Relaxed point defects in Sn2Ge9Si2 (P2221)

Each is one defect in a periodic cell, named by the atoms that it adds and removes. Nearby atoms may have rearranged, and its site needn't be the most stable one. Unless it was free, the lattice is the bulk crystal's, which may come from another functional.

One Si vacancy (Ge72Si15Sn16, charge -2), loosely relaxed in r2SCAN:
103
Lattice="11.395 0 0 5.6975 0 -11.3324 0 19.731 0" pbc="T T T"
Ge 12.881 4.312 -11.303
Ge 7.148 9.79 -11.317
Ge 12.798 9.808 -11.326
Ge 9.99 12.685 -11.311
Ge 15.681 12.675 -11.316
Ge 7.326 4.665 -11.148
Ge 9.864 6.622 -11.148
Sn 10.355 18.436 -10.938
Sn 16.09 18.44 -10.913
Ge 5.788 3.024 -9.967
Ge 11.32 8.339 -9.953
Ge 11.3 3.044 -9.903
Si 14.245 5.732 -9.915
Ge 5.798 8.321 -9.868
Ge 8.548 11.248 -9.914
Ge 14.253 11.218 -9.917
Si 5.69 14.108 -9.922
Si 11.408 14.098 -9.914
Ge 8.547 16.854 -9.92
Ge 14.242 16.882 -9.912
Sn 6.735 18.433 -8.904
Sn 12.39 18.454 -8.934
Ge 9.799 4.739 -8.731
Ge 7.282 6.66 -8.611
Ge 15.627 4.32 -8.544
Ge 12.811 7.048 -8.479
Ge 4.319 9.804 -8.505
Ge 9.946 9.794 -8.504
Ge 7.105 12.694 -8.525
Ge 12.811 12.665 -8.514
Ge 9.939 15.422 -8.452
Ge 15.624 15.424 -8.449
Sn 6.745 1.428 -8.133
Sn 12.355 1.438 -8.123
Ge 8.564 3.063 -7.214
Ge 14.242 2.882 -7.097
Si 5.68 5.631 -7.069
Si 11.402 5.647 -7.086
Ge 8.506 8.325 -7.144
Ge 14.261 8.441 -7.078
Ge 11.385 11.234 -7.097
Ge 5.709 11.256 -7.087
Si 8.551 13.999 -7.09
Si 14.245 13.987 -7.079
Ge 5.702 16.855 -7.087
Ge 11.393 16.874 -7.094
Sn 4.7 1.347 -6.111
Sn 10.316 1.443 -6.117
Ge 4.283 7.024 -5.664
Ge 10 7.039 -5.67
Ge 7.143 9.816 -5.703
Ge 12.834 9.856 -5.668
Ge 9.991 12.684 -5.662
Ge 7.168 15.421 -5.721
Ge 12.857 15.424 -5.724
Ge 7.145 4.324 -5.625
Ge 12.864 4.318 -5.63
Ge 4.297 12.675 -5.637
Sn 4.679 18.402 -5.255
Sn 10.358 18.45 -5.279
Ge 5.704 2.873 -4.258
Ge 11.384 2.91 -4.259
Si 8.543 5.726 -4.26
Ge 8.542 11.259 -4.267
Si 11.393 14.101 -4.253
Ge 8.554 16.862 -4.26
Si 2.844 5.722 -4.238
Ge 5.695 8.454 -4.244
Ge 11.399 8.462 -4.24
Ge 2.85 11.242 -4.216
Si 5.695 14.11 -4.249
Ge 2.835 16.859 -4.249
Sn 12.398 18.435 -3.257
Sn 6.712 18.396 -3.243
Ge 4.25 4.308 -2.886
Ge 9.909 4.317 -2.88
Ge 7.093 12.68 -2.855
Ge 7.109 7.028 -2.826
Ge 12.781 7.017 -2.809
Ge 4.244 9.786 -2.769
Ge 9.957 9.861 -2.826
Ge 12.799 12.682 -2.84
Ge 4.219 15.418 -2.783
Ge 9.929 15.42 -2.787
Sn 6.696 1.343 -2.402
Sn 12.467 1.407 -2.437
Ge 8.554 2.861 -1.415
Si 5.72 5.611 -1.429
Si 11.389 5.594 -1.414
Ge 8.55 8.431 -1.413
Ge 5.692 11.244 -1.41
Ge 11.406 11.236 -1.4
Si 2.849 13.992 -1.411
Si 8.545 13.99 -1.422
Ge 5.684 16.848 -1.413
Ge 11.387 16.865 -1.418
Ge 2.811 3.015 -1.342
Ge 2.877 8.283 -1.308
Sn 4.645 1.425 -0.391
Sn 10.443 1.406 -0.41
Ge 1.461 15.422 -0.058
Ge 10.003 7.024 -0.014
Ge 7.168 15.425 -0.048

One Si vacancy (Ge72Si15Sn16, charge -4), loosely relaxed in r2SCAN:
103
Lattice="11.395 0 0 5.6975 0 -11.3324 0 19.731 0" pbc="T T T"
Ge 12.861 4.315 -11.302
Ge 12.811 9.824 -11.324
Ge 9.988 12.68 -11.319
Ge 15.69 12.683 -11.321
Ge 9.782 6.702 -11.113
Ge 7.414 4.647 -11.025
Sn 10.382 18.444 -10.921
Sn 16.079 18.438 -10.928
Ge 11.326 8.363 -9.985
Ge 5.786 3.017 -9.943
Ge 11.321 3.009 -9.873
Si 14.243 5.724 -9.917
Ge 5.764 8.366 -9.851
Ge 8.541 11.242 -9.924
Ge 14.239 11.255 -9.922
Si 5.698 14.109 -9.922
Si 11.389 14.111 -9.924
Ge 8.549 16.876 -9.916
Ge 14.249 16.869 -9.922
Sn 12.422 18.43 -8.902
Sn 6.724 18.452 -8.91
Ge 9.686 4.638 -8.8
Ge 7.295 6.713 -8.71
Ge 15.627 4.319 -8.531
Ge 12.773 7.024 -8.494
Ge 9.949 9.797 -8.511
Ge 15.67 9.828 -8.521
Ge 7.098 12.68 -8.526
Ge 12.792 12.686 -8.524
Ge 9.922 15.421 -8.459
Ge 15.626 15.424 -8.456
Sn 6.742 1.432 -8.094
Sn 12.369 1.403 -8.1
Ge 8.605 3.015 -7.163
Ge 8.487 8.326 -7.168
Ge 14.238 2.883 -7.078
Si 11.345 5.567 -7.144
Si 5.717 5.662 -7.108
Ge 14.243 8.422 -7.093
Ge 5.697 11.242 -7.09
Ge 11.381 11.237 -7.104
Si 8.545 13.991 -7.095
Si 14.247 13.991 -7.091
Ge 11.394 16.848 -7.092
Ge 5.703 16.861 -7.095
Sn 4.695 1.363 -6.078
Sn 10.333 1.388 -6.082
Ge 4.291 7.012 -5.674
Ge 9.993 7.016 -5.709
Ge 7.149 9.81 -5.707
Ge 12.83 9.849 -5.674
Ge 4.3 12.687 -5.657
Ge 9.992 12.684 -5.661
Ge 7.17 15.423 -5.727
Ge 12.863 15.414 -5.724
Ge 7.151 4.319 -5.635
Ge 12.85 4.327 -5.629
Sn 4.673 18.406 -5.259
Sn 10.389 18.419 -5.265
Si 8.545 5.729 -4.262
Ge 11.393 8.435 -4.254
Ge 8.536 11.257 -4.271
Si 5.697 14.114 -4.256
Si 11.392 14.104 -4.253
Ge 8.557 16.86 -4.259
Ge 5.7 2.904 -4.239
Ge 11.399 2.893 -4.241
Si 2.845 5.721 -4.237
Ge 5.695 8.455 -4.249
Ge 2.852 11.263 -4.245
Ge 2.837 16.856 -4.248
Sn 6.717 18.41 -3.251
Sn 12.41 18.428 -3.237
Ge 4.242 4.323 -2.856
Ge 9.939 4.338 -2.872
Ge 7.096 12.683 -2.859
Ge 7.101 7.016 -2.822
Ge 12.791 7.018 -2.796
Ge 4.234 9.817 -2.803
Ge 9.954 9.85 -2.838
Ge 12.793 12.685 -2.847
Ge 4.227 15.422 -2.785
Ge 9.926 15.418 -2.784
Sn 6.718 1.361 -2.406
Sn 12.48 1.396 -2.402
Ge 8.57 2.888 -1.415
Si 11.448 5.571 -1.354
Si 5.678 5.663 -1.387
Ge 8.551 8.423 -1.413
Ge 5.695 11.242 -1.422
Ge 11.406 11.235 -1.408
Si 2.851 13.993 -1.418
Si 8.546 13.99 -1.423
Ge 5.69 16.86 -1.415
Ge 11.395 16.853 -1.416
Ge 2.812 3.013 -1.314
Ge 2.91 8.321 -1.343
Sn 4.671 1.426 -0.393
Sn 10.44 1.415 -0.386
Ge 1.473 15.425 -0.052
Ge 7.167 15.424 -0.056
Ge 10.013 7.023 -0.007
Ge 1.44 9.79 -0.005

One Si vacancy (Ge72Si15Sn16, charge -1, atomic moments summing to 0.6 μB), loosely relaxed in r2SCAN:
103
Lattice="11.395 0 0 5.6975 0 -11.3324 0 19.731 0" pbc="T T T"
Ge 12.915 4.294 -11.316
Ge 7.141 9.8 -11.31
Ge 12.822 9.848 -11.33
Ge 9.986 12.687 -11.307
Ge 15.694 12.685 -11.318
Ge 7.236 4.597 -11.087
Ge 10.009 6.709 -11.1
Sn 10.359 18.423 -10.937
Sn 16.092 18.409 -10.916
Ge 5.727 2.957 -9.953
Ge 11.374 2.959 -9.954
Si 14.249 5.73 -9.915
Ge 5.722 8.386 -9.884
Ge 11.391 8.406 -9.911
Ge 8.549 11.251 -9.907
Ge 14.246 11.264 -9.911
Si 5.698 14.111 -9.918
Si 11.396 14.106 -9.912
Ge 8.545 16.855 -9.921
Ge 14.245 16.862 -9.912
Sn 6.731 18.425 -8.905
Sn 12.392 18.423 -8.935
Ge 9.934 4.665 -8.827
Ge 7.156 6.754 -8.652
Ge 15.611 4.305 -8.545
Ge 12.841 7.061 -8.466
Ge 9.948 9.809 -8.488
Ge 4.287 9.85 -8.498
Ge 7.108 12.695 -8.519
Ge 12.793 12.682 -8.508
Ge 9.932 15.429 -8.45
Ge 15.624 15.412 -8.442
Sn 6.751 1.41 -8.121
Sn 12.384 1.398 -8.133
Ge 8.564 3.096 -7.264
Ge 8.497 8.316 -7.165
Ge 14.237 2.876 -7.092
Si 5.655 5.641 -7.09
Si 11.419 5.652 -7.104
Ge 14.274 8.457 -7.064
Ge 11.384 11.244 -7.081
Ge 5.706 11.262 -7.082
Si 8.553 14.001 -7.087
Si 14.239 13.984 -7.069
Ge 5.701 16.849 -7.087
Ge 11.387 16.872 -7.085
Sn 10.315 1.458 -6.151
Sn 4.699 1.344 -6.106
Ge 7.14 4.342 -5.662
Ge 4.277 7.026 -5.656
Ge 9.995 7.03 -5.687
Ge 7.139 9.813 -5.706
Ge 12.831 9.856 -5.656
Ge 9.988 12.689 -5.654
Ge 7.166 15.418 -5.722
Ge 12.855 15.427 -5.719
Ge 12.87 4.314 -5.629
Ge 4.294 12.67 -5.625
Sn 4.677 18.394 -5.254
Sn 10.352 18.464 -5.285
Ge 5.708 2.886 -4.268
Ge 11.382 2.914 -4.266
Si 8.535 5.725 -4.274
Ge 8.54 11.254 -4.269
Si 11.393 14.105 -4.251
Ge 8.554 16.863 -4.267
Si 2.841 5.726 -4.223
Ge 5.694 8.446 -4.242
Ge 11.401 8.447 -4.235
Ge 2.851 11.233 -4.2
Si 5.695 14.108 -4.246
Ge 2.829 16.86 -4.241
Sn 12.396 18.443 -3.259
Sn 6.709 18.388 -3.244
Ge 4.251 4.318 -2.87
Ge 9.906 4.317 -2.89
Ge 7.095 12.681 -2.855
Ge 7.109 7.032 -2.827
Ge 12.779 7.003 -2.779
Ge 9.96 9.859 -2.831
Ge 12.799 12.687 -2.84
Ge 4.219 15.416 -2.782
Ge 9.928 15.423 -2.791
Ge 4.255 9.774 -2.749
Sn 6.695 1.343 -2.418
Sn 12.458 1.408 -2.425
Ge 8.567 2.851 -1.434
Si 5.743 5.602 -1.412
Si 11.371 5.588 -1.39
Ge 8.539 8.442 -1.418
Ge 11.41 11.24 -1.405
Ge 5.691 11.252 -1.404
Si 2.848 13.994 -1.41
Si 8.55 13.99 -1.423
Ge 5.685 16.84 -1.412
Ge 11.396 16.86 -1.428
Ge 2.805 3.029 -1.324
Ge 2.876 8.264 -1.265
Sn 4.628 1.39 -0.425
Sn 10.418 1.361 -0.412
Ge 1.464 15.424 -0.057
Ge 9.981 7.038 -0.022
Ge 7.167 15.416 -0.049

One Si vacancy (Ge72Si15Sn16, charge -3, atomic moments summing to 0.6 μB), loosely relaxed in r2SCAN:
103
Lattice="11.395 0 0 5.6975 0 -11.3324 0 19.731 0" pbc="T T T"
Ge 12.878 4.309 -11.307
Ge 7.142 9.789 -11.322
Ge 12.806 9.817 -11.324
Ge 9.989 12.682 -11.312
Ge 15.685 12.677 -11.317
Ge 7.368 4.65 -11.098
Ge 9.841 6.66 -11.127
Sn 10.368 18.441 -10.929
Sn 16.085 18.437 -10.92
Ge 5.785 3.019 -9.961
Ge 11.329 8.354 -9.964
Ge 11.315 3.023 -9.897
Si 14.244 5.729 -9.916
Ge 5.779 8.343 -9.856
Ge 8.545 11.245 -9.915
Ge 14.244 11.238 -9.916
Si 5.693 14.108 -9.921
Si 11.398 14.105 -9.917
Ge 8.548 16.865 -9.918
Ge 14.247 16.875 -9.916
Sn 6.73 18.443 -8.907
Sn 12.406 18.441 -8.92
Ge 9.761 4.696 -8.774
Ge 7.291 6.69 -8.659
Ge 15.629 4.322 -8.54
Ge 12.798 7.04 -8.484
Ge 4.299 9.82 -8.514
Ge 9.947 9.794 -8.504
Ge 7.102 12.688 -8.523
Ge 12.8 12.677 -8.516
Ge 9.93 15.423 -8.454
Ge 15.625 15.423 -8.45
Sn 6.744 1.431 -8.119
Sn 12.364 1.421 -8.118
Ge 8.581 3.05 -7.2
Ge 8.491 8.33 -7.151
Ge 14.241 2.883 -7.091
Si 11.378 5.613 -7.114
Si 5.696 5.653 -7.089
Ge 14.256 8.437 -7.084
Ge 11.382 11.235 -7.098
Ge 5.702 11.251 -7.085
Si 8.549 13.995 -7.09
Si 14.245 13.989 -7.081
Ge 5.704 16.858 -7.09
Ge 11.392 16.864 -7.092
Sn 4.699 1.354 -6.1
Sn 10.321 1.423 -6.111
Ge 4.284 7.019 -5.668
Ge 9.997 7.032 -5.69
Ge 7.145 9.817 -5.699
Ge 12.831 9.85 -5.668
Ge 9.992 12.683 -5.659
Ge 7.167 15.42 -5.722
Ge 12.858 15.42 -5.723
Ge 7.146 4.326 -5.635
Ge 12.859 4.323 -5.63
Ge 4.295 12.679 -5.642
Sn 4.676 18.404 -5.257
Sn 10.365 18.439 -5.277
Ge 5.703 2.889 -4.254
Ge 11.389 2.903 -4.254
Si 8.544 5.729 -4.265
Ge 8.54 11.259 -4.264
Si 5.694 14.111 -4.25
Si 11.393 14.101 -4.251
Ge 8.553 16.86 -4.259
Si 2.844 5.722 -4.235
Ge 11.396 8.448 -4.242
Ge 5.694 8.453 -4.244
Ge 2.851 11.246 -4.225
Ge 2.834 16.859 -4.248
Sn 12.396 18.429 -3.252
Sn 6.712 18.403 -3.246
Ge 4.248 4.314 -2.873
Ge 9.92 4.327 -2.881
Ge 7.094 12.682 -2.855
Ge 7.106 7.022 -2.826
Ge 12.784 7.013 -2.798
Ge 4.24 9.796 -2.778
Ge 9.955 9.854 -2.828
Ge 12.796 12.681 -2.842
Ge 4.222 15.421 -2.783
Ge 9.926 15.418 -2.785
Sn 6.703 1.352 -2.407
Sn 12.473 1.397 -2.428
Ge 8.564 2.869 -1.421
Si 5.705 5.633 -1.41
Si 11.413 5.578 -1.385
Ge 8.55 8.425 -1.411
Ge 5.694 11.243 -1.413
Ge 11.407 11.234 -1.401
Si 2.851 13.991 -1.413
Si 8.545 13.99 -1.421
Ge 5.687 16.855 -1.413
Ge 11.391 16.858 -1.417
Ge 2.808 3.011 -1.337
Ge 2.891 8.295 -1.317
Sn 4.653 1.424 -0.396
Sn 10.444 1.406 -0.403
Ge 1.468 15.423 -0.054
Ge 7.167 15.425 -0.051
Ge 10.009 7.023 -0.009

One interstitial Sn atom (Ge72Si16Sn17, charge +2), relaxed in r2SCAN:
105
Lattice="11.395 0 0 5.6975 0 -11.3324 0 19.731 0" pbc="T T T"
Ge 12.87 4.334 -11.26
Ge 9.994 7.047 -11.301
Ge 15.689 7.049 -11.309
Ge 7.142 9.872 -11.309
Ge 12.839 9.875 -11.315
Ge 10.005 12.703 -11.3
Ge 15.709 12.697 -11.3
Ge 7.176 4.329 -11.249
Sn 10.476 18.317 -11.006
Sn 16.067 18.412 -10.961
Ge 5.683 2.939 -9.887
Si 8.551 5.738 -9.877
Si 14.232 5.758 -9.882
Ge 5.704 8.475 -9.884
Ge 11.397 8.489 -9.889
Ge 8.556 11.295 -9.897
Ge 14.255 11.292 -9.898
Si 5.715 14.116 -9.903
Si 11.404 14.114 -9.901
Ge 14.292 16.831 -9.924
Ge 8.571 16.856 -9.928
Ge 11.426 2.901 -9.85
Sn 6.667 18.397 -8.905
Sn 12.476 18.399 -8.907
Sn 9.39 0.349 -8.728
Ge 9.927 4.324 -8.499
Ge 15.629 4.367 -8.517
Ge 7.11 7.05 -8.455
Ge 12.788 7.059 -8.457
Ge 4.263 9.872 -8.473
Ge 9.962 9.883 -8.471
Ge 7.116 12.711 -8.498
Ge 12.812 12.709 -8.499
Ge 4.253 15.414 -8.433
Ge 9.944 15.431 -8.439
Sn 6.549 1.402 -7.985
Sn 12.514 1.351 -8.037
Ge 8.552 8.461 -7.054
Ge 14.248 8.453 -7.051
Ge 5.71 11.277 -7.071
Ge 11.41 11.281 -7.063
Si 8.567 14.009 -7.069
Si 14.261 14.003 -7.067
Ge 5.715 16.827 -7.054
Ge 11.429 16.843 -7.087
Ge 8.543 2.888 -7.016
Ge 14.272 2.958 -7.025
Si 5.704 5.652 -7.05
Si 11.388 5.652 -7.049
Sn 10.448 1.367 -5.979
Sn 4.576 1.356 -5.91
Ge 7.185 15.41 -5.694
Ge 12.88 15.418 -5.704
Ge 7.132 4.339 -5.56
Ge 12.858 4.367 -5.59
Ge 4.298 7.052 -5.638
Ge 9.985 7.05 -5.643
Ge 7.14 9.881 -5.644
Ge 12.835 9.877 -5.639
Ge 4.304 12.695 -5.643
Ge 10.006 12.708 -5.635
Sn 4.694 18.377 -5.232
Sn 10.407 18.374 -5.246
Ge 5.687 2.915 -4.17
Ge 11.432 2.968 -4.168
Si 2.855 5.753 -4.207
Si 8.54 5.752 -4.214
Ge 5.702 8.485 -4.219
Ge 11.4 8.474 -4.22
Ge 2.855 11.297 -4.227
Ge 8.557 11.297 -4.232
Si 5.708 14.096 -4.245
Si 11.405 14.119 -4.238
Ge 2.86 16.842 -4.235
Ge 8.566 16.845 -4.24
Sn 6.744 18.409 -3.254
Sn 12.44 18.404 -3.24
Ge 4.217 4.34 -2.82
Ge 9.916 4.355 -2.835
Ge 1.402 7.048 -2.784
Ge 7.091 7.05 -2.787
Ge 4.26 9.879 -2.806
Ge 9.96 9.877 -2.811
Ge 7.109 12.702 -2.832
Ge 12.801 12.709 -2.831
Ge 4.23 15.39 -2.793
Ge 9.936 15.417 -2.773
Sn 12.431 1.346 -2.394
Sn 6.764 1.35 -2.401
Ge 5.773 16.762 -1.488
Ge 2.85 2.894 -1.373
Ge 8.559 2.904 -1.372
Si 5.693 5.642 -1.374
Si 11.401 5.642 -1.37
Ge 2.858 8.452 -1.384
Ge 8.556 8.453 -1.394
Ge 5.707 11.276 -1.399
Ge 11.408 11.271 -1.4
Si 2.862 13.997 -1.398
Si 8.574 13.987 -1.407
Ge 11.41 16.847 -1.424
Sn 4.696 1.355 -0.38
Sn 10.394 1.375 -0.379
Ge 1.466 15.42 -0.052
Ge 7.196 15.394 -0.031

One interstitial Sn atom (Ge72Si16Sn17, charge -2), relaxed in r2SCAN:
105
Lattice="11.395 0 0 5.6975 0 -11.3324 0 19.731 0" pbc="T T T"
Ge 12.866 4.303 -11.3
Sn 10.393 18.37 -11.028
Si 8.548 5.776 -9.975
Ge 5.693 8.47 -9.952
Ge 14.264 11.301 -9.953
Ge 14.346 16.969 -9.952
Ge 11.373 2.885 -9.944
Si 14.239 5.689 -9.9
Ge 11.413 8.48 -9.93
Ge 8.562 11.3 -9.938
Si 5.722 14.099 -9.926
Si 11.432 14.142 -9.933
Ge 8.566 16.881 -9.923
Ge 6.063 3.073 -9.588
Sn 15.784 19.485 -9.063
Sn 12.374 18.379 -8.952
Sn 7.124 18.654 -8.666
Ge 9.821 4.262 -8.598
Ge 15.635 4.316 -8.481
Ge 7.083 7.047 -8.513
Ge 12.768 7.003 -8.5
Ge 9.969 9.878 -8.516
Ge 15.643 9.862 -8.526
Ge 7.115 12.696 -8.519
Ge 12.84 12.728 -8.542
Ge 9.952 15.432 -8.47
Ge 4.322 15.482 -8.491
Sn 12.438 1.352 -8.126
Ge 7.842 2.922 -7.738
Ge 5.876 16.868 -7.181
Si 11.313 5.586 -7.118
Si 5.6 5.742 -7.069
Ge 8.541 8.448 -7.107
Ge 14.189 8.469 -7.106
Ge 5.706 11.254 -7.108
Ge 11.405 11.303 -7.12
Si 8.556 14.022 -7.097
Si 14.319 14.036 -7.137
Ge 11.443 16.802 -7.076
Ge 14.294 2.817 -6.996
Sn 7.569 0.64 -6.411
Sn 10.329 1.212 -6.186
Ge 7.04 4.311 -5.797
Ge 12.791 4.286 -5.678
Ge 9.951 7.004 -5.7
Ge 4.208 7.095 -5.668
Ge 7.134 9.861 -5.682
Ge 12.812 9.903 -5.691
Ge 4.339 12.717 -5.691
Ge 10.005 12.712 -5.685
Ge 7.211 15.442 -5.693
Ge 12.946 15.406 -5.735
Sn 4.762 18.49 -5.417
Sn 10.636 18.363 -5.166
Sn 3.645 1.342 -4.947
Ge 11.279 2.843 -4.338
Ge 5.698 2.869 -4.27
Si 8.49 5.628 -4.329
Si 2.807 5.698 -4.278
Ge 5.686 8.467 -4.256
Ge 11.382 8.457 -4.294
Ge 2.87 11.314 -4.286
Ge 8.562 11.288 -4.274
Si 5.75 14.103 -4.259
Si 11.439 14.103 -4.299
Ge 3.01 16.844 -4.335
Ge 8.662 16.885 -4.286
Sn 6.792 18.452 -3.341
Sn 12.583 18.257 -3.124
Ge 9.88 4.261 -2.884
Ge 4.283 4.363 -2.896
Ge 7.104 7 -2.871
Ge 12.792 7.045 -2.858
Ge 4.274 9.899 -2.855
Ge 9.968 9.862 -2.858
Ge 7.139 12.707 -2.854
Ge 12.83 12.722 -2.869
Ge 4.287 15.408 -2.817
Ge 10.011 15.413 -2.83
Sn 12.615 1.321 -2.649
Sn 6.875 1.396 -2.433
Ge 2.867 2.95 -1.456
Si 11.358 5.644 -1.491
Ge 8.544 8.429 -1.454
Ge 2.854 8.463 -1.456
Ge 11.416 11.281 -1.455
Ge 5.785 16.854 -1.504
Si 5.71 5.653 -1.414
Ge 5.71 11.296 -1.429
Si 8.598 14.031 -1.445
Si 2.858 14.054 -1.424
Ge 11.341 16.85 -1.321
Ge 8.73 2.835 -1.221
Sn 9.398 18.523 -0.699
Sn 4.718 1.354 -0.496
Sn 10.757 1.375 -0.187
Ge 7.211 15.449 -0.067
Ge 1.447 4.401 -0.026
Ge 9.971 7.013 -0.023
Ge 4.31 7.081 -0.035
Ge 1.444 9.878 -0.029
Ge 7.147 9.873 -0.027
Ge 4.307 12.738 0
Ge 10.02 12.709 -0.017
Ge 1.459 15.445 -0.008

One interstitial Sn atom (Ge72Si16Sn17, charge -4), relaxed in r2SCAN:
105
Lattice="11.395 0 0 5.6975 0 -11.3324 0 19.731 0" pbc="T T T"
Ge 7.153 4.285 -11.302
Ge 9.954 7.028 -11.307
Ge 15.651 7.03 -11.322
Ge 7.108 9.877 -11.315
Ge 12.798 9.872 -11.303
Ge 9.969 12.727 -11.297
Ge 15.66 12.727 -11.296
Sn 10.377 18.613 -10.975
Sn 16.074 18.434 -10.895
Sn 8.966 1.308 -10.211
Ge 11.268 2.737 -10.087
Ge 8.614 16.909 -9.952
Ge 5.663 2.894 -9.872
Si 8.521 5.693 -9.887
Si 14.183 5.705 -9.937
Ge 5.676 8.458 -9.901
Ge 11.356 8.465 -9.886
Ge 8.521 11.301 -9.899
Ge 14.219 11.297 -9.892
Si 5.67 14.144 -9.897
Si 11.373 14.134 -9.888
Ge 14.225 16.882 -9.901
Sn 6.73 18.412 -8.887
Sn 12.36 18.41 -8.917
Ge 9.946 4.266 -8.55
Ge 15.602 4.365 -8.527
Ge 7.087 7.036 -8.471
Ge 12.766 7.022 -8.474
Ge 9.925 9.881 -8.468
Ge 15.625 9.863 -8.476
Ge 7.075 12.727 -8.498
Ge 12.767 12.716 -8.491
Ge 9.891 15.441 -8.431
Ge 15.594 15.45 -8.424
Sn 12.5 1.405 -8.229
Sn 6.537 1.34 -7.923
Ge 14.218 2.959 -7.051
Si 5.688 5.643 -7.058
Si 11.351 5.637 -7.057
Ge 8.519 8.447 -7.054
Ge 14.216 8.425 -7.058
Ge 5.666 11.288 -7.072
Ge 11.368 11.283 -7.051
Si 8.52 14.023 -7.053
Si 14.213 14.024 -7.062
Ge 5.682 16.865 -7.059
Ge 11.347 16.871 -7.051
Ge 8.512 2.82 -7.041
Sn 10.513 1.355 -6.186
Sn 4.542 1.397 -5.89
Ge 7.143 15.447 -5.674
Ge 12.826 15.447 -5.694
Ge 7.07 4.268 -5.552
Ge 12.829 4.366 -5.582
Ge 4.267 7.029 -5.64
Ge 9.949 7.026 -5.638
Ge 7.102 9.885 -5.648
Ge 12.802 9.864 -5.638
Ge 4.264 12.721 -5.633
Ge 9.96 12.72 -5.62
Sn 4.677 18.41 -5.192
Sn 10.31 18.431 -5.22
Ge 11.383 2.898 -4.23
Si 2.858 5.714 -4.185
Si 8.512 5.688 -4.226
Ge 5.675 8.474 -4.227
Ge 11.367 8.457 -4.212
Ge 2.819 11.301 -4.226
Ge 8.519 11.299 -4.219
Si 5.661 14.134 -4.23
Si 11.363 14.138 -4.223
Ge 2.817 16.87 -4.222
Ge 8.425 16.93 -4.153
Ge 5.745 2.723 -4.009
Sn 8.068 1.319 -3.932
Sn 12.371 18.434 -3.225
Sn 6.65 18.627 -3.127
Ge 4.226 4.261 -2.76
Ge 9.871 4.277 -2.809
Ge 7.081 7.034 -2.812
Ge 12.776 7.03 -2.786
Ge 4.233 9.881 -2.803
Ge 9.925 9.875 -2.797
Ge 7.073 12.726 -2.822
Ge 12.77 12.725 -2.827
Ge 4.2 15.442 -2.755
Ge 9.88 15.458 -2.775
Sn 12.447 1.39 -2.363
Ge 8.336 2.65 -1.57
Sn 5.678 1.284 -1.402
Si 11.364 5.623 -1.395
Si 5.675 5.662 -1.394
Ge 2.829 8.444 -1.39
Ge 8.512 8.443 -1.392
Ge 5.676 11.287 -1.389
Ge 11.366 11.289 -1.394
Si 2.821 14.023 -1.395
Si 8.523 14.026 -1.39
Ge 5.665 16.894 -1.391
Ge 11.37 16.856 -1.394
Ge 3.003 2.684 -1.2
Sn 10.316 1.39 -0.422
Ge 7.115 4.248 -0.029
Ge 7.131 15.449 -0.025
Ge 1.456 15.455 -0.01

One interstitial Sn atom (Ge72Si16Sn17, charge +1, atomic moments summing to 0.5 μB), loosely relaxed in r2SCAN:
105
Lattice="11.395 0 0 5.6975 0 -11.3324 0 19.731 0" pbc="T T T"
Ge 12.88 4.333 -11.263
Ge 9.997 7.046 -11.305
Ge 15.695 7.05 -11.306
Ge 7.146 9.875 -11.309
Ge 12.839 9.873 -11.313
Ge 10.007 12.708 -11.298
Ge 15.707 12.698 -11.3
Ge 7.18 4.328 -11.248
Sn 10.469 18.32 -11.004
Sn 16.066 18.406 -10.951
Ge 5.68 2.941 -9.886
Ge 11.423 2.902 -9.871
Si 8.554 5.739 -9.878
Si 14.237 5.756 -9.885
Ge 5.707 8.478 -9.885
Ge 11.398 8.483 -9.886
Ge 8.559 11.296 -9.897
Ge 14.253 11.292 -9.898
Si 5.717 14.109 -9.902
Si 11.403 14.127 -9.901
Ge 14.284 16.838 -9.907
Ge 8.564 16.855 -9.932
Sn 6.671 18.393 -8.909
Sn 12.458 18.401 -8.92
Sn 9.325 0.34 -8.707
Ge 9.923 4.313 -8.509
Ge 15.626 4.366 -8.511
Ge 12.79 7.05 -8.457
Ge 7.111 7.051 -8.455
Ge 4.263 9.873 -8.474
Ge 9.964 9.883 -8.472
Ge 7.118 12.709 -8.497
Ge 12.811 12.715 -8.502
Ge 4.256 15.411 -8.435
Ge 9.939 15.442 -8.436
Sn 6.531 1.406 -7.98
Sn 12.485 1.355 -8.045
Si 11.385 5.641 -7.05
Ge 8.555 8.462 -7.054
Ge 14.248 8.45 -7.052
Ge 5.709 11.278 -7.07
Ge 11.412 11.283 -7.065
Si 8.568 14.01 -7.07
Si 14.258 14.009 -7.067
Ge 5.717 16.827 -7.06
Ge 11.419 16.862 -7.085
Ge 8.529 2.875 -7.036
Ge 14.258 2.948 -7.031
Si 5.708 5.651 -7.045
Sn 10.43 1.357 -5.976
Sn 4.565 1.355 -5.912
Ge 7.189 15.415 -5.696
Ge 12.874 15.428 -5.708
Ge 7.143 4.33 -5.565
Ge 12.86 4.362 -5.587
Ge 9.986 7.048 -5.646
Ge 4.3 7.05 -5.638
Ge 7.14 9.882 -5.644
Ge 12.837 9.876 -5.641
Ge 4.303 12.701 -5.643
Ge 10.007 12.708 -5.636
Sn 4.694 18.375 -5.231
Sn 10.423 18.387 -5.229
Ge 5.702 2.906 -4.173
Ge 11.427 2.959 -4.176
Si 2.86 5.747 -4.206
Si 8.544 5.746 -4.217
Ge 5.707 8.483 -4.219
Ge 11.401 8.472 -4.221
Ge 2.858 11.296 -4.229
Ge 8.558 11.299 -4.232
Si 5.71 14.101 -4.245
Si 11.407 14.122 -4.239
Ge 2.861 16.84 -4.231
Ge 8.575 16.85 -4.246
Sn 6.755 18.418 -3.261
Sn 12.446 18.399 -3.223
Ge 4.228 4.331 -2.823
Ge 9.927 4.354 -2.834
Ge 1.409 7.048 -2.786
Ge 7.099 7.047 -2.786
Ge 4.266 9.88 -2.807
Ge 9.962 9.877 -2.811
Ge 7.112 12.706 -2.831
Ge 12.804 12.709 -2.834
Ge 4.236 15.394 -2.791
Ge 9.942 15.423 -2.771
Sn 12.432 1.349 -2.387
Sn 6.751 1.352 -2.386
Ge 5.775 16.778 -1.488
Ge 2.86 2.891 -1.367
Ge 8.564 2.905 -1.387
Si 5.701 5.639 -1.375
Si 11.405 5.643 -1.371
Ge 2.861 8.454 -1.387
Ge 8.559 8.453 -1.391
Ge 5.709 11.28 -1.398
Ge 11.41 11.273 -1.4
Si 2.865 13.998 -1.402
Si 8.574 13.995 -1.405
Ge 11.415 16.842 -1.414
Sn 4.69 1.346 -0.363
Sn 10.385 1.37 -0.375
Ge 1.469 15.411 -0.049
Ge 7.197 15.406 -0.031
